Relaxed structures from a DFT study of the etch step (*O)SiF3 + PF5(g) → *OPF4 + SiF4(g) (PF5 breaking the last Si-O back bond; once the site has reacted with 2 HF) on amorphous SiO2 with 4.1 OH per nm²

They can include metastable forms, forms that only their symmetry keeps from distorting, and reference structures, such as a clean host or a free molecule. Many lattices were held, and may come from another functional. Learned potentials proposed many of the starting structures, and made any amorphous part.

A slab (8 F, 13 H, 59 O, 1 P and 29 Si atoms), relaxed in r2SCAN+rVV10 with the first 34 atoms held:
110
Lattice="12.0481 0 0 -0.1842 12.0409 0 0 0 27.5" pbc="T T F"
H 6.495 8.504 6
H 1.397 2.37 6.221
H 5.891 4.253 6.189
H 11.44 11.547 6.235
O 0.269 11.591 6.618
O 0.771 2.226 6.933
O 8.161 3.645 7.092
H 10.633 4.226 7.212
Si 6.606 3.958 7.436
Si 6.571 8.685 7.449
Si 0.771 0.764 7.654
O 7.192 10.182 7.743
H 2.94 4.14 7.884
Si 9.444 3.98 8.027
O 5.941 2.668 8.148
O 7.549 7.546 8.092
O 5.076 8.57 8.086
O 2.237 0.405 8.21
O 6.488 5.182 8.481
O 9.145 0.083 8.704
O 11.695 0.874 8.784
O 9.067 5.368 8.81
O 3.884 10.753 8.875
O 9.703 2.679 8.951
Si 7.654 6.183 8.968
Si 7.948 10.878 9
Si 3.326 0.06 9.347
Si 10.2 1.178 9.301
Si 4.285 9.267 9.312
O 8.806 9.659 9.647
O 2.968 8.441 9.835
O 6.863 11.426 10.101
O 5.329 9.28 10.562
O 2.308 11.819 10.685
Si 2.949 4.269 9.35
O 2.975 5.868 9.49
Si 5.348 2.519 9.65
O 4.482 1.15 9.66
O 4.317 3.705 10.001
O 1.717 3.58 10.185
O 7.342 6.471 10.525
Si 2.874 7.021 10.587
O 6.58 2.67 10.689
O 10.27 1.045 10.905
Si 9.269 9.521 11.196
O 1.459 6.795 11.346
O 10.819 9.898 11.385
O 4.174 7.035 11.57
Si 1.284 3.247 11.725
Si 7.149 11.526 11.711
O 11.721 3.072 11.793
O 9.016 8.036 11.752
O 9.041 3.15 11.904
Si 4.991 8.412 11.921
Si 10.373 2.205 12.037
Si 7.525 2.537 12
Si 7.687 7.131 11.95
O 7.78 0.956 12.146
O 8.378 10.546 12.066
Si 2.056 0.272 12.152
O 2.039 1.897 12.246
O 0.364 11.778 12.321
O 6.44 8.024 12.504
O 1.699 4.523 12.669
Si 11.64 10.409 12.671
Si 1.224 6.077 12.78
O 5.955 11.173 12.752
O 4.003 9.235 12.895
O 8.002 6.037 13.08
O 0.592 9.208 13.072
O 6.756 3.062 13.321
O 11.743 6.134 13.335
O 2.792 11.604 13.281
O 10.416 1.492 13.484
O 2.039 7.038 13.831
H 7.224 3.654 13.947
O 10.666 10.86 13.899
Si 3.44 10.288 13.988
Si 1.288 8.416 14.313
H 6.574 1.453 14.39
Si 6.099 11.23 14.402
Si 10.749 0.32 14.533
Si 8.24 6.215 14.681
O 6.698 0.655 14.935
Si 11.298 6.527 14.868
O 9.727 6.82 14.929
O 2.353 9.478 14.912
O 4.641 10.77 14.941
O 7.164 10.127 14.954
H 8.077 10.425 15.054
O 8.076 4.668 15.162
O 0.065 0.779 15.278
O 0.091 7.889 15.289
H 7.161 8.117 15.282
O 7.162 7.155 15.412
O 9.501 0.198 15.576
O 11.579 5.318 15.908
H 0.423 0.219 15.972
H 0.416 4.961 16.007
H 8.249 4.369 16.059
F 8.381 2.298 16.731
F 9.487 9.483 16.787
Si 8.897 0.822 16.912
F 11.539 10.258 16.932
F 7.578 11.966 17.5
F 10.569 7.813 17.736
P 10.668 9.346 17.839
F 10.039 0.89 17.996
F 11.887 9.201 18.827
F 9.822 10.037 18.918

A slab (8 F, 13 H, 59 O, 1 P and 29 Si atoms), relaxed in r2SCAN+rVV10 with the first 34 atoms held:
110
Lattice="12.0481 0 0 -0.1842 12.0409 0 0 0 27.5" pbc="T T F"
H 6.495 8.504 6
H 1.397 2.37 6.221
H 5.891 4.253 6.189
H 11.44 11.547 6.235
O 0.269 11.591 6.618
O 0.771 2.226 6.933
O 8.161 3.645 7.092
H 10.633 4.226 7.212
Si 6.606 3.958 7.436
Si 6.571 8.685 7.449
Si 0.771 0.764 7.654
O 7.192 10.182 7.743
H 2.94 4.14 7.884
Si 9.444 3.98 8.027
O 5.941 2.668 8.148
O 7.549 7.546 8.092
O 5.076 8.57 8.086
O 2.237 0.405 8.21
O 6.488 5.182 8.481
O 9.145 0.083 8.704
O 11.695 0.874 8.784
O 9.067 5.368 8.81
O 3.884 10.753 8.875
O 9.703 2.679 8.951
Si 7.654 6.183 8.968
Si 7.948 10.878 9
Si 3.326 0.06 9.347
Si 10.2 1.178 9.301
Si 4.285 9.267 9.312
O 8.806 9.659 9.647
O 2.968 8.441 9.835
O 6.863 11.426 10.101
O 5.329 9.28 10.562
O 2.308 11.819 10.685
Si 2.949 4.27 9.349
O 2.975 5.868 9.488
Si 5.347 2.519 9.649
O 4.482 1.149 9.66
O 4.317 3.706 10.001
O 1.716 3.579 10.181
O 7.344 6.47 10.526
Si 2.872 7.02 10.587
O 6.579 2.669 10.688
O 10.269 1.045 10.906
Si 9.269 9.525 11.197
O 1.456 6.792 11.342
O 10.814 9.914 11.392
O 4.174 7.034 11.568
Si 1.289 3.249 11.725
Si 7.146 11.529 11.71
O 11.725 3.07 11.795
O 9.017 8.039 11.753
O 9.041 3.153 11.901
Si 7.689 7.133 11.949
Si 4.989 8.41 11.919
Si 10.374 2.207 12.035
Si 7.526 2.538 11.998
O 7.781 0.957 12.147
O 8.371 10.545 12.069
Si 2.06 0.275 12.153
O 2.048 1.901 12.243
O 0.363 11.796 12.327
O 6.44 8.021 12.503
O 1.699 4.525 12.665
Si 11.637 10.428 12.677
O 5.949 11.179 12.746
Si 1.219 6.077 12.781
O 4.004 9.234 12.893
O 8.007 6.038 13.079
O 0.589 9.228 13.074
O 6.758 3.062 13.321
O 11.728 6.129 13.317
O 2.797 11.603 13.28
O 10.41 1.51 13.491
O 2.025 7.053 13.821
H 7.218 3.668 13.938
O 10.658 10.883 13.902
Si 3.437 10.284 13.988
Si 1.279 8.426 14.314
H 6.568 1.45 14.396
Si 6.094 11.226 14.394
Si 10.738 0.338 14.545
Si 8.237 6.227 14.678
O 6.689 0.649 14.935
Si 11.315 6.53 14.858
O 9.735 6.799 14.926
O 2.35 9.48 14.913
O 7.174 10.13 14.939
O 4.645 10.756 14.941
H 8.091 10.432 14.965
O 8.069 4.683 15.18
O 0.039 0.809 15.306
O 0.065 7.908 15.274
H 7.156 8.136 15.271
O 7.169 7.175 15.411
O 9.482 0.211 15.581
H 11.561 4.483 15.771
O 11.799 5.402 15.913
H 0.335 0.279 16.052
H 7.971 4.455 16.107
F 9.832 9.331 16.55
F 8.237 2.304 16.641
Si 8.842 0.873 16.885
F 11.577 10.546 17.118
F 7.591 11.963 17.516
P 10.723 9.38 17.81
F 9.973 1.084 17.96
F -0.021 8.604 18.051
F 9.896 8.192 18.433
F 10.276 10.343 18.918

A slab (4 F, 13 H, 59 O, 1 P and 28 Si atoms), relaxed in r2SCAN+rVV10 with the first 34 atoms held:
105
Lattice="12.0481 0 0 -0.1842 12.0409 0 0 0 27.5" pbc="T T F"
H 6.495 8.504 6
H 1.397 2.37 6.221
H 5.891 4.253 6.189
H 11.44 11.547 6.235
O 0.269 11.591 6.618
O 0.771 2.226 6.933
O 8.161 3.645 7.092
H 10.633 4.226 7.212
Si 6.606 3.958 7.436
Si 6.571 8.685 7.449
Si 0.771 0.764 7.654
O 7.192 10.182 7.743
H 2.94 4.14 7.884
Si 9.444 3.98 8.027
O 5.941 2.668 8.148
O 7.549 7.546 8.092
O 5.076 8.57 8.086
O 2.237 0.405 8.21
O 6.488 5.182 8.481
O 9.145 0.083 8.704
O 11.695 0.874 8.784
O 9.067 5.368 8.81
O 3.884 10.753 8.875
O 9.703 2.679 8.951
Si 7.654 6.183 8.968
Si 7.948 10.878 9
Si 3.326 0.06 9.347
Si 10.2 1.178 9.301
Si 4.285 9.267 9.312
O 8.806 9.659 9.647
O 2.968 8.441 9.835
O 6.863 11.426 10.101
O 5.329 9.28 10.562
O 2.308 11.819 10.685
Si 2.948 4.272 9.348
O 2.97 5.869 9.493
Si 5.344 2.521 9.647
O 4.481 1.151 9.66
O 4.317 3.709 10
O 1.72 3.572 10.178
O 7.338 6.463 10.526
Si 2.867 7.022 10.592
O 6.577 2.676 10.684
O 10.269 1.05 10.907
Si 9.267 9.519 11.198
O 1.452 6.792 11.349
O 10.816 9.884 11.409
O 4.17 7.038 11.571
Si 1.286 3.252 11.72
O 9.005 8.033 11.749
Si 7.152 11.53 11.712
O 11.719 3.086 11.78
O 9.039 3.163 11.892
Si 7.679 7.129 11.948
Si 4.986 8.415 11.922
Si 10.372 2.223 12.023
Si 7.525 2.546 11.99
O 7.775 0.966 12.144
O 8.385 10.555 12.063
Si 2.051 0.265 12.153
O 2.02 1.893 12.251
O 0.358 11.769 12.311
O 6.436 8.022 12.504
O 1.698 4.523 12.663
Si 11.637 10.405 12.692
Si 1.221 6.078 12.791
O 5.966 11.168 12.756
O 4.009 9.244 12.896
O 7.992 6.036 13.084
O 0.574 9.208 13.121
O 6.764 3.09 13.311
O 11.739 6.136 13.342
O 2.788 11.6 13.279
O 10.416 1.533 13.487
O 2.05 7.044 13.819
H 7.228 3.704 13.91
O 10.663 10.906 13.91
Si 3.439 10.289 13.996
Si 1.297 8.404 14.345
H 6.551 1.473 14.379
Si 6.1 11.251 14.405
Si 10.854 0.372 14.508
Si 8.236 6.278 14.676
O 6.708 0.678 14.915
Si 11.291 6.539 14.878
O 9.722 6.893 14.879
O 2.373 9.465 14.922
O 4.644 10.786 14.939
O 7.178 10.17 14.984
O 0.248 0.624 15.187
O 8.113 4.745 15.241
H 8.047 10.528 15.203
O 0.119 7.853 15.324
H 7.144 8.176 15.27
O 7.152 7.213 15.401
H 0.434 1.482 15.578
O 9.659 0.286 15.676
O 11.63 5.339 15.912
H 11.031 4.587 15.956
H 7.872 4.601 16.16
F 10.306 2.397 16.311
F 8.171 2.284 16.843
P 9.296 1.222 16.868
F 8.29 0.163 17.461
F 10.149 1.171 18.154

A slab (4 F, 13 H, 59 O, 1 P and 28 Si atoms), relaxed in r2SCAN+rVV10 with the first 34 atoms held:
105
Lattice="12.0481 0 0 -0.1842 12.0409 0 0 0 27.5" pbc="T T F"
H 6.495 8.504 6
H 1.397 2.37 6.221
H 5.891 4.253 6.189
H 11.44 11.547 6.235
O 0.269 11.591 6.618
O 0.771 2.226 6.933
O 8.161 3.645 7.092
H 10.633 4.226 7.212
Si 6.606 3.958 7.436
Si 6.571 8.685 7.449
Si 0.771 0.764 7.654
O 7.192 10.182 7.743
H 2.94 4.14 7.884
Si 9.444 3.98 8.027
O 5.941 2.668 8.148
O 7.549 7.546 8.092
O 5.076 8.57 8.086
O 2.237 0.405 8.21
O 6.488 5.182 8.481
O 9.145 0.083 8.704
O 11.695 0.874 8.784
O 9.067 5.368 8.81
O 3.884 10.753 8.875
O 9.703 2.679 8.951
Si 7.654 6.183 8.968
Si 7.948 10.878 9
Si 3.326 0.06 9.347
Si 10.2 1.178 9.301
Si 4.285 9.267 9.312
O 8.806 9.659 9.647
O 2.968 8.441 9.835
O 6.863 11.426 10.101
O 5.329 9.28 10.562
O 2.308 11.819 10.685
Si 2.942 4.27 9.35
O 2.966 5.868 9.496
Si 5.343 2.521 9.647
O 4.481 1.15 9.66
O 4.311 3.705 10
O 1.71 3.576 10.182
O 7.345 6.469 10.527
Si 2.87 7.023 10.592
O 6.577 2.678 10.681
O 10.268 1.049 10.907
Si 9.271 9.524 11.196
O 1.456 6.798 11.353
O 10.821 9.894 11.394
O 4.172 7.038 11.572
Si 1.283 3.251 11.726
Si 7.152 11.528 11.711
O 11.719 3.071 11.803
O 9.013 8.04 11.754
O 9.035 3.158 11.899
Si 4.99 8.414 11.922
Si 10.365 2.213 12.034
Si 7.519 2.545 11.992
Si 7.689 7.131 11.952
O 7.77 0.964 12.14
O 8.391 10.56 12.061
Si 2.055 0.272 12.152
O 2.034 1.899 12.249
O 0.359 11.786 12.312
O 6.439 8.017 12.507
O 1.699 4.526 12.664
Si 11.644 10.414 12.675
Si 1.221 6.078 12.79
O 5.967 11.158 12.752
O 4.009 9.241 12.896
O 8.016 6.036 13.08
O 0.598 9.22 13.083
O 6.743 3.08 13.306
O 11.735 6.135 13.337
O 2.794 11.605 13.275
O 10.386 1.507 13.492
O 2.037 7.045 13.832
H 7.215 3.659 13.939
O 10.67 10.884 13.902
Si 3.445 10.294 13.99
Si 1.296 8.427 14.323
H 6.535 1.47 14.363
Si 6.104 11.247 14.401
Si 10.815 0.344 14.515
Si 8.257 6.208 14.679
O 6.703 0.679 14.902
Si 11.331 6.538 14.877
O 9.75 6.785 14.949
O 2.372 9.475 14.916
O 4.646 10.785 14.937
O 7.184 10.168 14.977
O 0.19 0.622 15.225
O 8.077 4.662 15.169
H 8.036 10.541 15.235
O 0.097 7.907 15.298
H 7.173 8.115 15.262
O 7.185 7.156 15.411
H 0.337 1.493 15.605
O 9.596 0.211 15.656
O 11.756 5.317 15.862
H 8.259 4.388 16.071
F 10.221 2.293 16.379
H 0.253 5.526 16.623
P 9.219 1.111 16.875
F 8.092 2.178 16.898
F 8.197 0.031 17.408
F 10.051 0.994 18.173

A slab (4 F, 13 H, 59 O, 1 P and 28 Si atoms), relaxed in r2SCAN+rVV10 with the first 34 atoms held:
105
Lattice="12.0481 0 0 -0.1842 12.0409 0 0 0 27.5" pbc="T T F"
H 6.495 8.504 6
H 1.397 2.37 6.221
H 5.891 4.253 6.189
H 11.44 11.547 6.235
O 0.269 11.591 6.618
O 0.771 2.226 6.933
O 8.161 3.645 7.092
H 10.633 4.226 7.212
Si 6.606 3.958 7.436
Si 6.571 8.685 7.449
Si 0.771 0.764 7.654
O 7.192 10.182 7.743
H 2.94 4.14 7.884
Si 9.444 3.98 8.027
O 5.941 2.668 8.148
O 7.549 7.546 8.092
O 5.076 8.57 8.086
O 2.237 0.405 8.21
O 6.488 5.182 8.481
O 9.145 0.083 8.704
O 11.695 0.874 8.784
O 9.067 5.368 8.81
O 3.884 10.753 8.875
O 9.703 2.679 8.951
Si 7.654 6.183 8.968
Si 7.948 10.878 9
Si 3.326 0.06 9.347
Si 10.2 1.178 9.301
Si 4.285 9.267 9.312
O 8.806 9.659 9.647
O 2.968 8.441 9.835
O 6.863 11.426 10.101
O 5.329 9.28 10.562
O 2.308 11.819 10.685
Si 2.947 4.272 9.348
O 2.971 5.87 9.489
Si 5.345 2.521 9.65
O 4.481 1.151 9.66
O 4.315 3.708 9.999
O 1.717 3.581 10.182
O 7.335 6.472 10.523
Si 2.872 7.022 10.588
O 6.572 2.677 10.694
O 10.275 1.049 10.906
Si 9.264 9.517 11.198
O 1.457 6.794 11.349
O 10.813 9.89 11.404
O 4.172 7.036 11.57
Si 1.286 3.254 11.723
Si 7.151 11.526 11.712
O 11.722 3.086 11.787
O 9.007 8.032 11.75
O 9.041 3.156 11.893
Si 4.989 8.413 11.921
Si 10.375 2.219 12.027
Si 7.525 2.542 11.998
Si 7.68 7.126 11.952
Si 2.049 0.272 12.149
O 7.776 0.96 12.141
O 8.384 10.553 12.064
O 2.028 1.896 12.244
O 0.358 11.774 12.316
O 6.435 8.021 12.509
O 1.708 4.524 12.668
Si 11.632 10.41 12.686
Si 1.234 6.079 12.789
O 5.962 11.159 12.751
O 4 9.239 12.891
O 7.993 6.024 13.072
O 0.577 9.21 13.102
O 6.777 3.081 13.327
O 2.782 11.606 13.282
O 11.76 6.126 13.358
O 10.42 1.517 13.483
O 2.058 7.049 13.823
O 10.669 10.893 13.919
H 7.283 3.639 13.952
Si 3.442 10.293 13.985
Si 1.297 8.412 14.328
H 6.551 1.46 14.392
Si 6.105 11.234 14.402
Si 10.821 0.366 14.521
Si 8.272 6.198 14.67
O 6.721 0.656 14.911
Si 11.285 6.551 14.877
O 9.723 6.902 14.878
O 2.358 9.486 14.915
O 4.639 10.786 14.934
O 7.166 10.138 14.973
O 0.176 0.784 15.21
O 8.215 4.655 15.189
H 8.026 10.487 15.237
O 0.12 7.871 15.314
H 7.109 8.034 15.26
O 7.147 7.077 15.409
O 9.616 0.243 15.666
H 0.636 0.149 15.764
H 8.879 4.298 15.788
O 11.444 5.322 15.921
H 0.23 4.863 16.034
F 9.987 2.431 16.239
P 9.18 1.162 16.86
F 7.948 2.092 16.957
F 8.142 12.025 17.48
F 10.109 1.189 18.093
